Relaxed surfaces of MgIn9 (R-3m)

Miller indices refer to the conventional cell with roughly a = 3.3 Å, c = 80.4 Å. A slab's termination, or an adsorbate's site, needn't be the most stable one. Unless it was free, the lattice is the bulk crystal's, which may come from another functional.

A (1 0 -1 10) slab (36 In and 4 Mg atoms), relaxed in r2SCAN+rVV10:
40
Lattice="3.3277 0 0 0 27.9403 0 0 0 22.5917" pbc="T T F"
In 0 27.395 7.241
In 1.664 2.352 7.335
In 1.664 24.652 7.284
In 0 5.231 7.364
In 1.664 8.074 7.401
In 0 10.918 7.392
In 1.664 13.798 7.352
In 0 16.666 7.385
In 1.664 19.423 7.418
Mg 0 22.026 7.448
In 1.664 0.396 9.923
In 0 25.541 9.908
In 0 3.31 9.998
In 1.664 6.16 10.007
In 0 9.028 10.021
In 1.664 11.918 10.012
In 0 14.805 10.005
Mg 1.664 22.992 10.027
In 1.664 17.644 10.058
In 0 20.424 10.097
In 0 1.378 12.533
In 1.664 26.539 12.495
In 1.664 4.218 12.587
In 0 7.104 12.58
In 1.664 9.994 12.571
In 0 12.863 12.585
In 1.664 15.712 12.594
Mg 0 23.971 12.565
In 0 18.626 12.668
In 1.664 21.422 12.683
Mg 1.664 24.937 15.143
In 1.664 2.357 15.207
In 0 5.225 15.239
In 1.664 8.104 15.199
In 0 10.948 15.19
In 1.664 13.791 15.228
In 0 27.54 15.173
In 0 16.671 15.256
In 0 22.311 15.308
In 1.664 19.568 15.351

A (0001) slab (9 In and 1 Mg atoms), relaxed in r2SCAN+rVV10 with the first 6 atoms held:
10
Lattice="3.3277 0 0 -1.6639 2.8819 0 0 0 37.8676" pbc="T T F"
In 1.664 0.961 12.463
Mg 0 0 14.905
In 0 1.921 17.346
In 1.664 0.961 19.959
In 0 0 22.64
In 0 1.921 25.349
In 0 0 7.235
In 0 1.921 9.907
In 1.664 0.961 28
In 0 0 30.682

A (1 0 -1 13) slab (72 In and 8 Mg atoms), relaxed in r2SCAN+rVV10:
80
Lattice="3.3277 0 0 0 58.1148 0 0 0 24.7487" pbc="T T F"
In 0 35.551 7.335
In 0 3.561 7.614
In 1.664 32.748 7.605
In 0 29.894 7.738
In 1.664 0.745 7.815
In 0 56.011 7.945
In 1.664 26.997 7.962
In 0 24.27 8.257
In 1.664 53.299 8.275
Mg 1.664 21.679 8.715
Mg 0 50.724 8.715
In 0 19.081 8.935
In 1.664 48.13 8.925
In 1.664 16.33 9.157
In 0 45.387 9.184
In 0 13.47 9.404
In 1.664 42.604 9.365
In 0 39.829 9.554
In 1.664 10.682 9.657
In 1.664 37.051 9.663
In 0 7.914 9.767
In 1.664 5.137 9.907
In 0 34.077 10.102
In 1.664 31.167 10.321
In 0 2.102 10.364
In 0 28.248 10.513
In 1.664 57.296 10.544
In 1.664 25.418 10.777
In 0 54.486 10.784
Mg 0 22.874 11.165
Mg 1.664 51.929 11.168
In 1.664 20.298 11.504
In 0 49.348 11.49
In 0 17.501 11.725
In 1.664 46.555 11.71
In 1.664 14.653 11.94
In 0 43.646 11.987
In 0 11.729 12.248
In 1.664 40.833 12.209
In 0 38.047 12.301
In 1.664 8.92 12.448
In 0 6.134 12.54
In 1.664 35.238 12.501
In 1.664 3.322 12.762
In 0 32.315 12.809
In 0 0.412 13.038
In 1.664 29.467 13.024
In 0 26.669 13.244
In 1.664 55.734 13.259
Mg 1.664 24.094 13.584
Mg 0 53.153 13.581
In 0 21.549 13.972
In 1.664 50.596 13.965
In 1.664 18.72 14.236
In 0 47.787 14.205
In 0 15.801 14.428
In 1.664 44.866 14.385
In 1.664 12.891 14.647
In 0 41.83 14.841
In 1.664 39.054 14.981
In 0 9.916 15.086
In 0 36.286 15.092
In 1.664 7.139 15.195
In 1.664 33.498 15.345
In 0 4.364 15.384
In 1.664 1.58 15.565
In 0 30.638 15.592
In 1.664 27.886 15.814
In 0 56.952 15.824
Mg 0 25.289 16.034
Mg 1.664 54.359 16.034
In 1.664 22.698 16.491
In 0 51.783 16.474
In 0 19.97 16.787
In 1.664 49.071 16.804
In 0 46.222 16.934
In 1.664 17.073 17.01
In 0 14.219 17.144
In 1.664 43.407 17.135
In 1.664 11.417 17.414

A (0001) slab (9 In and 1 Mg atoms), relaxed in r2SCAN+rVV10 with the first 6 atoms held:
10
Lattice="3.3277 0 0 -1.6639 2.8819 0 0 0 37.896" pbc="T T F"
Mg 1.664 0.961 12.224
In 0 0 14.665
In 0 1.921 17.278
In 1.664 0.961 19.959
In 0 0 22.668
In 0 1.921 25.342
In 0 0 7.2
In 0 1.921 9.813
In 1.664 0.961 27.968
In 0 0 30.634

A (1 0 -1 13) slab (36 In and 4 Mg atoms), relaxed in r2SCAN+rVV10 with the first 16 atoms held:
40
Lattice="3.3277 0 0 -1.6639 29.0574 0 0 0 24.4517" pbc="T T F"
In 1.664 9.843 10.336
In 0 6.984 10.633
In 1.664 4.151 10.918
In 0 1.379 11.173
Mg 0 27.819 11.355
In 1.664 25.201 11.537
In 0 22.43 11.793
In 1.664 19.596 12.077
In 0 16.737 12.374
In 1.664 13.909 12.656
In 0 11.082 12.938
In 1.664 8.223 13.235
In 0 5.389 13.52
In 1.664 2.617 13.776
Mg 0 0 13.957
In 0 26.44 14.139
In 0 14.295 7.449
In 1.664 11.501 7.674
In 0 8.647 7.78
In 1.664 5.787 8.06
In 0 2.944 8.331
In 1.664 0.25 8.566
Mg 1.664 26.691 8.839
In 0 24.063 8.975
In 1.664 21.321 9.197
In 0 18.505 9.475
In 1.664 15.722 9.809
In 0 12.746 10.228
In 1.664 23.638 14.27
In 0 20.639 14.655
In 1.664 17.871 14.974
In 0 15.064 15.218
In 1.664 12.27 15.463
In 0 9.388 15.795
In 1.664 6.529 16.1
In 0 3.772 16.355
Mg 1.664 1.156 16.48
In 1.664 27.605 16.743
In 0 24.906 16.892
In 1.664 22.098 17.052

A (1 0 -1 13) slab (36 In and 4 Mg atoms), relaxed in r2SCAN+rVV10 with the first 15 atoms held:
40
Lattice="3.3277 0 0 -1.6639 29.0574 0 0 0 24.4639" pbc="T T F"
In 0 21.486 10.391
In 1.664 18.714 10.647
In 0 15.88 10.932
In 1.664 13.021 11.229
In 0 10.194 11.511
In 1.664 7.366 11.793
In 0 4.507 12.09
In 1.664 1.673 12.374
In 1.664 27.959 12.63
Mg 0 25.342 12.812
In 1.664 22.724 12.994
In 0 19.953 13.249
In 1.664 17.119 13.534
In 0 14.26 13.831
In 1.664 11.432 14.113
In -0.003 28.306 7.279
In 1.659 25.599 7.563
In 1.661 20.353 7.808
Mg -0.003 23.004 7.756
In -0.004 17.6 8.081
In 1.663 14.724 8.355
In 0.005 11.845 8.69
In 1.669 9.012 9
In -0.003 6.178 9.221
In 1.661 3.351 9.498
In 0 0.536 9.772
In -0.001 26.748 10.107
Mg 1.664 24.126 10.319
In 0.004 8.51 14.216
In 1.669 5.448 14.679
In 0.004 2.686 14.996
In 0.003 29.044 15.247
Mg 1.667 26.446 15.33
In 0.005 23.832 15.595
In 1.667 21.134 15.835
In -0.004 18.307 16.113
In 1.661 15.448 16.362
In -0.001 12.607 16.663
In 1.664 9.758 16.774
In 0 6.973 16.982

A (2 1 -3 10) slab (90 In and 10 Mg atoms), relaxed in r2SCAN+rVV10:
100
Lattice="8.8044 0 0 1.2578 26.487 0 0 0 24.1038" pbc="T T F"
In 3.147 1.624 7.305
In 4.915 4.217 7.346
In 6.892 6.878 7.343
In 8.895 9.619 7.326
In 5.923 17.747 7.3
In 7.793 20.553 7.329
In 1.999 12.383 7.352
In 3.947 15.078 7.381
In 9.603 23.155 7.437
Mg 2.545 25.684 7.454
In 4.697 20.592 8.293
In 8.796 1.77 8.38
In 1.833 4.317 8.389
In 5.801 9.715 8.434
In 7.731 12.453 8.445
In 2.809 17.88 8.414
In 6.508 23.277 8.428
In 3.82 7.022 8.508
In 0.84 15.183 8.511
Mg 8.283 25.743 8.459
In 0.705 7.141 9.244
In 8.481 18.076 9.211
In 1.611 20.721 9.219
In 5.654 1.829 9.265
In 7.521 4.447 9.305
In 2.661 9.882 9.264
In 4.612 12.573 9.284
In 6.529 15.314 9.327
In 3.385 23.371 9.279
Mg 5.132 25.861 9.381
In 2.507 1.983 10.445
In 8.292 10.036 10.505
In 1.418 12.753 10.519
In 3.339 15.477 10.543
In 5.289 18.216 10.467
In 7.151 20.92 10.483
Mg 1.962 26.025 10.526
In 4.354 4.621 10.557
In 6.349 7.325 10.566
In 8.983 23.561 10.586
In 8.051 2.159 11.517
In 4.952 10.192 11.538
In 6.883 12.894 11.545
In 1.957 18.327 11.521
In 3.876 21.057 11.487
Mg 7.535 26.187 11.536
In 1.089 4.801 11.574
In 2.99 7.492 11.61
In 8.804 15.597 11.576
In 5.723 23.741 11.572
In 4.968 2.298 12.532
In 1.887 10.442 12.528
In 7.701 18.547 12.494
In 9.602 21.238 12.53
In 6.815 4.982 12.617
In 8.734 7.712 12.583
In 3.808 13.145 12.559
In 5.739 15.847 12.566
In 2.64 23.88 12.586
Mg 4.414 26.339 12.568
In 1.708 2.478 13.518
In 4.342 18.714 13.538
In 6.337 21.418 13.546
Mg 8.729 0.014 13.578
In 3.54 5.119 13.621
In 5.402 7.823 13.637
In 7.352 10.562 13.561
In 9.274 13.286 13.585
In 2.399 16.003 13.598
In 8.184 24.056 13.659
Mg 5.559 0.178 14.723
In 7.306 2.668 14.824
In 4.162 10.725 14.777
In 6.079 13.466 14.82
In 8.03 16.157 14.84
In 3.17 21.592 14.799
In 5.037 24.21 14.839
In 0.276 5.318 14.885
In 2.21 7.963 14.893
In 1.181 18.898 14.86
Mg 2.408 0.296 15.645
In 1.046 10.856 15.593
In 6.871 19.017 15.595
In 4.183 2.762 15.676
In 7.883 8.159 15.69
In 2.96 13.586 15.659
In 4.89 16.324 15.669
In 8.858 21.722 15.715
In 1.895 24.269 15.724
In 5.994 5.447 15.811
Mg 8.146 0.355 16.65
In 1.088 2.884 16.667
In 6.744 10.961 16.723
In 2.898 5.486 16.775
In 4.768 8.292 16.803
In 8.692 13.656 16.752
In 1.796 16.42 16.778
In 3.799 19.161 16.761
In 5.776 21.822 16.758
In 7.544 24.415 16.799

A (0 1 -1 29) slab (54 In and 6 Mg atoms), relaxed in r2SCAN+rVV10 with the first 33 atoms held:
60
Lattice="3.3277 0 0 1.6639 38.2684 0 0 0 29.4917" pbc="T T F"
In 3.328 15.728 11.695
In 1.664 3.905 11.751
In 1.664 30.35 11.808
In 3.328 18.917 12.279
In 1.664 7.137 12.381
In 1.664 33.587 12.442
Mg 3.328 21.99 12.739
In 1.664 10.393 13.036
In 1.664 36.843 13.098
In 3.328 25.062 13.199
In 3.328 1.807 13.727
In 1.664 13.63 13.67
In 3.328 28.252 13.784
In 1.664 16.819 14.255
In 3.328 5.039 14.357
In 3.328 31.489 14.418
Mg 1.664 19.892 14.715
In 3.328 8.295 15.012
In 3.328 34.745 15.073
In 1.664 22.964 15.175
In 3.328 11.532 15.646
In 3.328 37.977 15.703
In 1.664 26.154 15.76
In 3.328 14.721 16.231
In 1.664 2.941 16.333
In 1.664 29.391 16.394
Mg 3.328 17.794 16.691
In 1.664 6.197 16.988
In 1.664 32.647 17.049
In 3.328 20.866 17.151
In 1.664 9.434 17.622
In 3.328 24.056 17.736
In 1.664 35.879 17.679
In 1.667 4.908 7.41
In 1.663 8.131 7.9
In 1.646 11.356 8.514
In 1.648 14.632 9.061
In 3.334 2.733 9.224
In 1.667 17.861 9.648
In 3.33 6.06 9.915
In 1.659 20.945 10.23
In 3.32 9.294 10.504
Mg 1.668 23.985 10.844
In 1.672 0.653 11.104
In 3.319 12.533 11.097
In 1.659 27.158 11.169
In 1.667 12.587 18.187
In 3.33 0.857 18.31
In 3.324 27.266 18.398
Mg 1.662 15.675 18.647
In 3.326 4.085 18.942
In 1.666 18.657 19.118
In 3.326 7.366 19.615
In 1.662 21.753 19.649
In 3.319 10.53 20.233
In 1.665 25.011 20.328
Mg 3.328 13.663 20.532
In 3.328 16.662 21.167
In 3.329 19.654 21.759
In 3.325 22.792 22.219

A (0 1 -1 20) slab (45 In and 5 Mg atoms), relaxed in r2SCAN+rVV10:
50
Lattice="3.3277 0 0 0 32.5193 0 0 0 23.8692" pbc="T T F"
In 0 9.658 7.131
In 0 2.941 7.16
In 0 6.292 7.152
In 0 12.942 7.215
In 0 25.572 7.2
In 0 28.925 7.209
In 0 32.205 7.207
In 0 22.296 7.265
In 0 16.085 7.362
Mg 0 19.165 7.573
In 1.664 1.265 9.54
In 1.664 4.536 9.475
In 1.664 7.84 9.458
In 1.664 11.102 9.528
In 1.664 27.19 9.531
In 1.664 30.49 9.549
In 1.664 23.891 9.57
In 1.664 14.309 9.659
Mg 1.664 17.406 9.731
In 1.664 20.649 9.678
In 0 2.52 11.931
In 0 5.751 11.905
In 0 8.963 11.891
In 0 12.282 11.905
Mg 0 15.493 11.935
In 0 28.466 11.938
In 0 31.752 11.935
In 0 18.703 11.965
In 0 22.022 11.978
In 0 25.234 11.964
Mg 1.664 13.579 14.138
In 1.664 10.336 14.192
In 1.664 16.676 14.21
In 1.664 0.495 14.32
In 1.664 3.796 14.339
In 1.664 7.094 14.299
In 1.664 19.884 14.342
In 1.664 29.72 14.329
In 1.664 23.146 14.411
In 1.664 26.449 14.394
Mg 0 11.82 16.296
In 0 14.9 16.507
In 0 8.689 16.605
In 0 2.06 16.66
In 0 5.413 16.67
In 0 18.044 16.654
In 0 21.328 16.738
In 0 24.694 16.718
In 0 28.045 16.71
In 0 31.299 16.662

A (0 1 -1 17) slab (45 In and 5 Mg atoms), relaxed in r2SCAN+rVV10 with the first 17 atoms held:
50
Lattice="3.3277 0 0 1.6639 30.9042 0 0 0 26.2324" pbc="T T F"
In 3.328 26.565 11.131
In 3.328 23.332 11.381
Mg 3.328 20.244 11.722
In 3.328 17.156 12.063
In 3.328 13.923 12.314
In 3.328 10.631 12.528
In 3.328 7.316 12.728
In 3.328 4.03 12.946
In 3.328 0.745 13.164
In 1.664 28.334 13.363
In 1.664 25.042 13.577
In 1.664 21.809 13.828
Mg 1.664 18.721 14.169
In 1.664 15.633 14.51
In 1.664 12.4 14.761
In 1.664 9.109 14.975
In 1.664 5.793 15.174
In 3.328 19.994 7.268
In 3.328 16.931 7.357
In 3.328 13.679 7.61
In 3.328 10.348 7.836
In 3.328 7.06 8.02
In 3.328 3.781 8.233
In 3.328 0.521 8.455
In 1.664 28.117 8.654
In 1.664 24.893 8.899
Mg 1.664 21.774 9.239
In 1.664 18.622 9.704
In 1.664 15.46 9.843
In 1.664 12.16 10.077
In 1.664 8.85 10.281
In 1.664 5.568 10.469
In 1.664 2.29 10.703
In 3.328 29.887 10.909
In 1.664 2.479 15.404
In 3.328 30.103 15.62
In 3.328 26.78 15.821
In 3.328 23.488 16.071
In 3.328 20.307 16.257
Mg 3.328 17.279 16.498
In 3.328 13.996 16.996
In 3.328 10.818 17.266
In 3.328 7.536 17.44
In 3.328 4.26 17.632
In 3.328 0.991 17.858
In 1.664 28.586 18.062
In 1.664 25.28 18.319
In 1.664 22.01 18.57
Mg 1.664 15.871 18.742
In 1.664 18.89 18.748
